Relaxed structures: Cc Cu2GeSe3(010) on P31c Si3N4(10-10)

2 cells of Cu2GeSe3(010) on 2 of Si3N4(10-10), with [101] along [1-210]; the film is strained by +1.7% and −1.5% in the plane and −0.4% along its normal. The learned potential PET-MAD placed the film on the substrate, for up to three pairs of terminations. DFT then relaxed up to 6 Å on each side of the interface, with the rest of the substrate held and the rest of the film rigid, and the same atoms of each slab alone.

The interface (32 Cu, 16 Ge, 96 N, 48 Se and 72 Si atoms), relaxed in r2SCAN+rVV10:
264
Lattice="0 7.7442 0 -11.2272 0 0 0 0 56" pbc="T T F"
Si -5.657 0.753 6.769
Si -0.044 0.753 6.769
N -9.63 1.053 6.911
N -4.016 1.053 6.911
N -9.039 3.832 7.046
N -3.425 3.832 7.046
N -6.952 1.631 7.241
N -1.338 1.631 7.241
N -11.148 6.882 7.26
N -5.534 6.882 7.26
Si -8.588 2.337 7.393
Si -2.974 2.337 7.393
N -8.276 6.314 7.617
N -2.663 6.314 7.617
Si -9.547 7.311 7.871
Si -3.933 7.311 7.871
Si -8.569 4.718 8.361
Si -2.955 4.718 8.361
Si -6.773 6.425 8.38
Si -1.159 6.425 8.38
Si -6.821 1.581 9.059
Si -1.208 1.581 9.059
N -6.881 4.861 9.056
N -1.267 4.861 9.056
N -8.334 2.305 9.21
N -2.721 2.305 9.21
N -11.06 2.429 9.548
N -5.447 2.429 9.548
N -9.642 7.73 9.541
N -4.028 7.73 9.541
N -6.766 7.704 9.554
N -1.152 7.704 9.554
N -9.76 4.974 9.674
N -4.146 4.974 9.674
Si -5.645 4.106 9.986
Si -0.031 4.106 9.986
Si -9.627 1.611 10.072
Si -4.014 1.611 10.072
Si -9.611 6.413 10.624
Si -3.997 6.413 10.624
Si -6.785 7.4 11.227
Si -1.172 7.4 11.227
N -11.004 6.506 11.646
N -8.209 6.502 11.623
N -5.39 6.506 11.646
N -2.595 6.502 11.623
N -5.929 3.872 11.718
N -0.316 3.872 11.718
N -9.697 1.687 11.793
N -4.083 1.687 11.793
N -6.89 1.158 12.098
N -1.277 1.158 12.098
Si -5.615 2.301 12.369
Si -0.001 2.301 12.369
Si -5.615 5.221 12.753
Si -0.001 5.221 12.753
Si -8.422 1.349 12.918
Si -2.808 1.349 12.918
Si -8.422 6.173 13.302
Si -2.808 6.173 13.302
N -9.697 5.03 13.573
N -4.083 5.03 13.573
N -6.89 5.559 13.878
N -1.277 5.559 13.878
N -8.736 0 13.953
N -3.123 0 13.953
N -8.203 2.628 14.076
N -2.589 2.628 14.076
N -11.009 2.664 14.055
N -5.396 2.664 14.055
Si -9.587 3.558 14.489
Si -3.973 3.558 14.489
Si -6.78 2.557 15.067
Si -1.166 2.557 15.067
Si -8.422 0.222 15.639
Si -2.808 0.222 15.639
Si -6.78 5.501 15.611
Si -1.166 5.501 15.611
N -6.89 1.028 15.884
N -1.277 1.028 15.884
N -9.584 3.872 16.189
N -6.777 3.872 16.189
N -3.97 3.872 16.189
N -1.163 3.872 16.189
N -11.009 6.324 16.21
N -8.203 6.324 16.168
N -5.396 6.324 16.21
N -2.589 6.324 16.168
N -9.697 1.028 16.494
N -4.083 1.028 16.494
Si -5.615 0.222 16.738
Si -0.001 0.222 16.738
Si -9.587 5.501 16.767
Si -3.973 5.501 16.767
Si -9.587 2.557 17.31
Si -3.973 2.557 17.31
Si -6.78 3.558 17.889
Si -1.166 3.558 17.889
N -11.009 2.628 18.302
N -5.396 2.628 18.302
N -8.203 2.664 18.323
N -2.589 2.664 18.323
N -5.929 0 18.424
N -0.316 0 18.424
N -9.697 5.559 18.5
N -4.083 5.559 18.5
N -6.89 5.03 18.805
N -1.277 5.03 18.805
Si -5.615 6.173 19.076
Si -0.001 6.173 19.076
Si -5.615 1.349 19.459
Si -0.001 1.349 19.459
Si -8.422 5.221 19.625
Si -2.808 5.221 19.625
Si -8.422 2.301 20.009
Si -2.808 2.301 20.009
N -9.697 1.158 20.28
N -4.083 1.158 20.28
N -6.892 1.692 20.575
N -1.276 1.682 20.589
N -8.734 3.879 20.673
N -3.1 3.878 20.674
N -11.007 6.516 20.762
N -8.192 6.5 20.772
N -5.385 6.515 20.753
N -2.569 6.496 20.786
Si -9.584 7.416 21.176
Si -3.966 7.418 21.177
Si -6.77 6.437 21.772
Si -1.154 6.44 21.798
Si -6.783 1.649 22.308
Si -1.174 1.649 22.324
Si -8.417 4.106 22.368
Si -2.798 4.113 22.369
N -6.899 4.933 22.642
N -1.276 4.938 22.684
N -3.963 0.008 22.844
N -6.755 0.02 22.862
N -1.116 0.021 22.917
N -11.042 2.507 22.941
N -8.221 2.452 22.861
N -5.415 2.512 22.89
N -2.594 2.463 22.877
N -9.609 7.729 22.856
N -9.673 4.894 23.291
N -4.043 4.919 23.252
Si -9.623 1.623 23.395
Si -4.011 1.638 23.392
Si -5.607 4.145 23.534
Si -0.007 4.126 23.561
Si -9.565 6.452 24.048
Si -3.97 6.473 24.038
Si -6.724 7.383 24.561
Si -1.106 7.421 24.621
N -10.995 6.465 25.048
N -5.378 6.501 24.973
N -9.754 1.552 25.115
N -4.134 1.593 25.117
N -8.279 6.842 25.086
N -2.664 6.882 25.107
N -5.912 3.844 25.2
N -0.309 3.828 25.293
N -6.916 1.119 25.494
N -1.263 1.116 25.649
Si -5.654 2.25 25.728
Si -11.181 2.218 25.834
Si -8.524 0.637 25.915
Si -2.945 0.673 25.93
Cu -5.127 5.183 26.306
Ge -11.037 5.215 26.459
Se -9.021 4.148 27.201
Se -3.606 4.139 27.712
Se -9.379 0.252 27.939
Se -3.839 0.219 27.964
Ge -5.071 2.303 27.978
Cu -10.325 2.431 28.054
Se -0.732 5.979 28.864
Cu -8.116 4.237 29.362
Se -6.551 6.063 29.423
Cu -2.055 0.088 29.529
Se -0.953 2.207 29.54
Cu -7.78 0.297 29.689
Se -6.593 2.34 29.747
Cu -2.184 4.346 29.65
Cu -10.989 5.897 31.147
Ge -5.19 6.122 31.33
Se -3.607 0.171 31.419
Ge -10.73 2.26 31.412
Se -3.728 4.071 31.43
Se -9.328 4.16 31.429
Se -9.44 0.143 31.454
Cu -5.025 2.06 31.514
Cu -2.353 0.134 33.402
Ge -7.945 0.297 33.432
Se -6.479 2.149 33.403
Se -0.945 2.106 33.407
Cu -7.967 4.006 33.402
Ge -2.332 4.17 33.432
Se -6.559 5.978 33.407
Se -0.865 6.021 33.403
Se -9.347 0.202 35.342
Se -3.732 0.201 35.344
Cu -10.724 2.136 35.321
Se -9.345 4.073 35.344
Se -3.733 4.074 35.342
Cu -5.11 6.008 35.321
Cu -5.108 2.134 35.364
Cu -10.722 6.006 35.364
Cu -7.965 0.137 37.283
Ge -2.332 0.298 37.255
Se -6.556 2.106 37.278
Se -0.865 2.15 37.284
Cu -2.351 4.01 37.283
Ge -7.945 4.17 37.255
Se -6.479 6.022 37.284
Se -0.943 5.978 37.278
Se -9.286 0.213 39.27
Se -3.752 0.17 39.275
Cu -10.774 2.07 39.269
Ge -5.138 2.233 39.3
Se -9.365 4.042 39.275
Se -3.672 4.085 39.27
Cu -5.16 5.942 39.269
Ge -10.752 6.106 39.3
Cu -7.915 0.198 41.231
Cu -2.304 0.2 41.188
Se -6.54 2.138 41.209
Se -0.925 2.137 41.211
Cu -7.917 4.072 41.188
Cu -2.301 4.07 41.231
Se -6.538 6.009 41.211
Se -0.927 6.01 41.209
Se -9.363 0.17 43.145
Ge -10.752 2.234 43.122
Se -3.749 4.042 43.145
Ge -5.139 6.106 43.122
Se -3.672 0.214 43.151
Cu -5.158 2.073 43.151
Se -9.286 4.086 43.151
Cu -10.771 5.946 43.151
Cu -2.353 0.126 45.141
Se -6.474 2.14 45.133
Se -0.947 2.123 45.144
Cu -7.966 3.998 45.141
Se -6.56 5.995 45.144
Se -0.861 6.012 45.133
Ge -7.971 0.306 45.176
Ge -2.358 4.178 45.176
Se -9.384 0.204 47.06
Se -3.741 0.249 47.102
Cu -10.777 2.177 47.126
Se -9.355 4.121 47.102
Se -3.77 4.076 47.06
Cu -5.163 6.05 47.126
Cu -5.257 2.139 47.205
Cu -10.871 6.011 47.205
Cu -7.444 0.24 48.39
Cu -1.831 4.112 48.39
Ge -1.885 0.213 48.522
Ge -7.499 4.085 48.522
Se -0.809 2.143 49.189
Se -6.423 6.015 49.189
Se -6.463 2.174 49.292
Se -0.849 6.046 49.292

The strained slab of Cc Cu2GeSe3(010) alone (32 Cu, 16 Ge and 48 Se atoms), relaxed in r2SCAN+rVV10:
96
Lattice="0 7.7442 0 -11.2272 0 0 0 0 35.84" pbc="T T F"
Se -3.612 0.219 6.928
Se -9.225 4.091 6.928
Se -9.183 0.215 7.019
Se -3.57 4.087 7.02
Ge -4.646 2.146 7.699
Ge -10.26 6.018 7.699
Cu -10.214 2.164 7.774
Cu -4.601 6.036 7.774
Cu -2.392 0.236 8.989
Cu -8.006 4.108 8.988
Cu -7.908 0.235 9.063
Se -0.907 2.146 9.135
Se -6.518 2.196 9.104
Cu -2.294 4.107 9.063
Se -6.521 6.018 9.135
Se -0.904 6.068 9.104
Se -9.329 0.195 11.044
Ge -10.732 2.257 11.033
Se -3.716 4.067 11.044
Ge -5.119 6.129 11.033
Se -3.625 0.224 11.058
Cu -5.113 2.087 11.052
Se -9.238 4.096 11.058
Cu -10.727 5.96 11.052
Cu -2.316 0.142 13.046
Se -6.442 2.157 13.047
Cu -7.93 4.014 13.046
Se -0.828 6.029 13.047
Ge -7.908 0.306 13.076
Se -0.908 2.114 13.051
Ge -2.294 4.178 13.076
Se -6.521 5.986 13.051
Se -9.31 0.211 14.986
Se -3.694 0.209 14.988
Cu -10.687 2.144 14.965
Cu -5.071 2.142 15.007
Se -9.308 4.081 14.988
Se -3.696 4.083 14.986
Cu -10.684 6.015 15.007
Cu -5.073 6.016 14.965
Cu -7.927 0.146 16.927
Ge -2.295 0.306 16.898
Se -6.519 2.114 16.922
Se -0.828 2.159 16.928
Cu -2.314 4.018 16.927
Ge -7.908 4.178 16.898
Se -6.442 6.031 16.928
Se -0.905 5.987 16.922
Se -9.248 0.221 18.914
Se -3.715 0.178 18.919
Cu -10.736 2.078 18.913
Ge -5.101 2.242 18.943
Se -9.328 4.05 18.919
Se -3.635 4.094 18.914
Cu -5.123 5.95 18.913
Ge -10.715 6.114 18.943
Cu -2.266 0.208 20.832
Cu -7.88 4.08 20.832
Cu -7.878 0.206 20.875
Se -6.503 2.147 20.853
Se -0.887 2.145 20.855
Cu -2.264 4.078 20.875
Se -6.501 6.017 20.855
Se -0.889 6.019 20.853
Se -9.326 0.178 22.789
Se -3.635 0.222 22.795
Cu -5.121 2.082 22.794
Ge -10.715 2.243 22.766
Se -9.248 4.095 22.795
Se -3.712 4.051 22.789
Cu -10.734 5.954 22.794
Ge -5.101 6.115 22.766
Cu -2.316 0.134 24.785
Ge -7.934 0.314 24.819
Se -6.437 2.148 24.777
Se -0.91 2.131 24.788
Cu -7.929 4.006 24.785
Ge -2.321 4.186 24.819
Se -6.523 6.003 24.788
Se -0.824 6.02 24.777
Se -9.347 0.212 26.703
Se -3.704 0.257 26.745
Se -9.318 4.129 26.745
Se -3.733 4.085 26.703
Cu -5.22 2.147 26.849
Cu -10.74 2.186 26.77
Cu -10.834 6.02 26.849
Cu -5.126 6.058 26.77
Cu -7.407 0.248 28.034
Cu -1.794 4.12 28.034
Ge -1.848 0.221 28.166
Ge -7.462 4.093 28.166
Se -0.772 2.151 28.832
Se -6.385 6.023 28.832
Se -6.426 2.182 28.936
Se -0.812 6.054 28.936

The interface (32 Cu, 16 Ge, 96 N, 48 Se and 72 Si atoms), relaxed in r2SCAN+rVV10:
264
Lattice="0 7.7442 0 -11.2272 0 0 0 0 57.6" pbc="T T F"
N -10.384 6.242 7.247
N -4.771 6.242 7.247
N -9.709 1.291 7.431
N -4.096 1.291 7.431
N -8.443 3.973 7.828
N -2.829 3.973 7.828
Si -10.549 0.008 7.938
Si -4.936 0.008 7.938
Si -9.388 5.329 8.13
Si -3.775 5.329 8.13
Si -9.474 2.566 8.44
Si -3.86 2.566 8.44
Si -7.068 3.574 9.098
Si -1.454 3.574 9.098
N -11.09 2.799 9.335
N -5.476 2.799 9.335
N -5.782 0 9.481
N -0.168 0 9.481
N -8.212 2.407 9.637
N -2.599 2.407 9.637
N -9.683 5.553 9.804
N -4.07 5.553 9.804
N -6.954 5.07 10.002
N -1.34 5.07 10.002
Si -5.631 6.179 10.258
Si -0.017 6.179 10.258
Si -5.647 1.431 10.526
Si -0.034 1.431 10.526
Si -8.431 5.232 10.921
Si -2.817 5.232 10.921
Si -8.442 2.238 11.287
Si -2.828 2.238 11.287
N -9.784 1.181 11.499
N -4.171 1.181 11.499
N -6.88 1.651 11.787
N -1.266 1.651 11.787
N -8.733 3.848 11.891
N -3.12 3.848 11.891
N -11.046 6.541 11.945
N -5.433 6.541 11.945
N -8.233 6.516 12.04
N -2.62 6.516 12.04
Si -9.64 7.454 12.402
Si -4.027 7.454 12.402
Si -6.78 6.429 12.987
Si -1.166 6.429 12.987
Si -6.78 1.629 13.53
Si -1.166 1.629 13.53
Si -8.422 4.094 13.559
Si -2.808 4.094 13.559
N -6.89 4.9 13.803
N -1.277 4.9 13.803
N -9.584 0 14.109
N -6.777 0 14.109
N -3.97 0 14.109
N -1.163 0 14.109
N -11.009 2.452 14.13
N -8.203 2.452 14.088
N -5.396 2.452 14.13
N -2.589 2.452 14.088
N -9.697 4.9 14.414
N -4.083 4.9 14.414
Si -9.587 1.629 14.687
Si -3.973 1.629 14.687
Si -5.615 4.094 14.658
Si -0.001 4.094 14.658
Si -9.587 6.429 15.23
Si -3.973 6.429 15.23
Si -6.78 7.431 15.808
Si -1.166 7.431 15.808
N -11.009 6.5 16.221
N -8.203 6.536 16.242
N -5.396 6.5 16.221
N -2.589 6.536 16.242
N -5.929 3.872 16.344
N -0.316 3.872 16.344
N -9.697 1.687 16.419
N -4.083 1.687 16.419
N -6.89 1.158 16.725
N -1.277 1.158 16.725
Si -5.615 2.301 16.995
Si -0.001 2.301 16.995
Si -5.615 5.221 17.379
Si -0.001 5.221 17.379
Si -8.422 1.349 17.545
Si -2.808 1.349 17.545
Si -8.422 6.173 17.929
Si -2.808 6.173 17.929
N -9.697 5.03 18.199
N -4.083 5.03 18.199
N -6.89 5.559 18.504
N -1.277 5.559 18.504
N -8.736 0 18.58
N -3.123 0 18.58
N -8.203 2.628 18.702
N -2.589 2.628 18.702
N -11.009 2.664 18.681
N -5.396 2.664 18.681
Si -9.587 3.558 19.116
Si -3.973 3.558 19.116
Si -6.78 2.557 19.694
Si -1.166 2.557 19.694
Si -6.78 5.501 20.237
Si -1.166 5.501 20.237
Si -8.422 0.222 20.266
Si -2.808 0.222 20.266
N -6.89 1.028 20.51
N -1.277 1.028 20.51
N -9.584 3.872 20.815
N -6.777 3.872 20.815
N -3.97 3.872 20.815
N -1.163 3.872 20.815
N -11.009 6.324 20.836
N -8.203 6.324 20.794
N -5.396 6.324 20.836
N -2.589 6.324 20.794
N -9.697 1.028 21.12
N -4.083 1.028 21.12
Si -5.615 0.222 21.365
Si -0.001 0.222 21.365
Si -9.587 5.501 21.393
Si -3.973 5.501 21.393
Si -9.591 2.562 21.939
Si -3.986 2.563 21.937
Si -6.802 3.567 22.526
Si -1.183 3.568 22.521
N -11.033 2.624 22.911
N -5.407 2.63 22.91
N -8.233 2.692 22.971
N -2.627 2.705 22.997
N -0.329 7.739 23.03
N -4.1 5.486 23.143
N -9.709 5.553 23.104
N -5.88 7.736 23.061
N -6.906 5.037 23.45
N -1.293 5.033 23.445
Si -11.225 6.169 23.664
Si -5.61 6.159 23.729
Si -0.006 1.34 24.051
Si -5.62 1.368 24.074
Si -2.828 5.194 24.291
Si -8.45 5.252 24.258
Si -2.809 2.324 24.683
Si -8.453 2.364 24.686
N -9.736 1.202 24.918
N -4.119 1.223 24.992
N -6.879 1.766 25.144
N -1.282 1.64 25.176
N -8.835 3.936 25.299
N -10.998 6.556 25.332
N -8.218 6.584 25.333
N -2.65 6.578 25.312
N -5.395 6.513 25.421
N -2.957 3.873 25.469
Si -9.592 7.469 25.794
Si -4.022 7.458 25.862
Si -1.224 6.513 26.239
Si -6.838 6.407 26.409
Si -1.122 1.453 26.869
Si -6.903 1.59 26.866
Si -8.364 3.948 26.982
Si -2.348 3.999 27.126
N -7.034 4.949 27.218
N -1.222 5.214 27.31
N -6.784 0.008 27.406
N -8.271 2.34 27.361
N -1.129 7.666 27.446
N -1.75 2.604 27.806
Se -9.667 0.17 28.243
Se -3.925 0.091 28.297
Ge -5.193 2.199 28.396
Ge -0.228 6.19 28.625
Cu -11.017 2.275 28.675
Se -9.834 4.301 28.809
Se -4.031 4.269 28.815
Cu -6.337 5.128 28.975
Cu -7.347 7.562 29.223
Se -6.642 1.965 30.372
Cu -2.668 0.2 30.488
Cu -8.179 3.773 30.47
Se -1.211 2.092 30.648
Cu -2.56 4.066 30.727
Se -1.271 6.059 30.731
Se -7.166 5.964 30.926
Se -9.632 0.131 32.51
Se -3.948 0.232 32.5
Cu -5.537 2.016 32.474
Ge -11.051 2.118 32.548
Se -9.579 3.967 32.514
Se -4.112 3.983 32.542
Ge -5.42 6.116 32.534
Cu -10.986 5.9 32.586
Cu -2.675 0.072 34.522
Se -1.266 2.044 34.527
Se -6.8 2.087 34.523
Cu -8.288 3.944 34.522
Se -6.88 5.916 34.527
Se -1.186 5.96 34.523
Ge -8.267 0.236 34.552
Ge -2.653 4.108 34.552
Cu -11.045 2.074 36.441
Cu -5.432 5.946 36.441
Se -9.668 0.141 36.462
Se -4.053 0.139 36.464
Cu -5.429 2.072 36.483
Se -9.666 4.011 36.464
Se -4.055 4.013 36.462
Cu -11.043 5.945 36.483
Cu -8.286 0.076 38.403
Ge -2.653 0.236 38.374
Se -6.877 2.044 38.398
Se -1.186 2.089 38.404
Cu -2.672 3.948 38.403
Ge -8.267 4.109 38.374
Se -1.264 5.917 38.398
Se -6.8 5.96 38.404
Se -4.073 0.108 40.395
Se -9.607 0.151 40.39
Cu -11.095 2.008 40.389
Ge -5.46 2.172 40.419
Se -9.687 3.98 40.395
Se -3.993 4.023 40.39
Cu -5.481 5.88 40.389
Ge -11.073 6.044 40.419
Cu -2.625 0.138 42.308
Se -6.862 2.077 42.329
Se -1.246 2.075 42.331
Cu -8.238 4.01 42.308
Se -6.859 5.947 42.331
Se -1.248 5.949 42.329
Cu -8.236 0.136 42.351
Cu -2.623 4.008 42.351
Ge -11.073 2.172 44.242
Ge -5.46 6.045 44.242
Se -9.684 0.108 44.265
Se -3.993 0.152 44.271
Cu -5.479 2.012 44.27
Se -9.607 4.024 44.271
Se -4.071 3.981 44.265
Cu -11.093 5.884 44.27
Cu -2.674 0.064 46.261
Ge -8.293 0.244 46.295
Se -6.795 2.078 46.253
Se -1.268 2.061 46.264
Cu -8.288 3.936 46.261
Ge -2.679 4.116 46.295
Se -6.882 5.933 46.264
Se -1.182 5.95 46.253
Se -9.705 0.142 48.179
Se -4.063 0.187 48.221
Cu -11.098 2.116 48.246
Se -4.092 4.015 48.179
Se -9.676 4.059 48.221
Cu -5.485 5.988 48.246
Cu -5.579 2.077 48.325
Cu -11.192 5.949 48.325
Cu -7.766 0.178 49.51
Cu -2.152 4.05 49.51
Ge -2.207 0.151 49.642
Ge -7.82 4.023 49.642
Se -1.13 2.081 50.308
Se -6.744 5.953 50.308
Se -6.784 2.112 50.412
Se -1.171 5.984 50.412
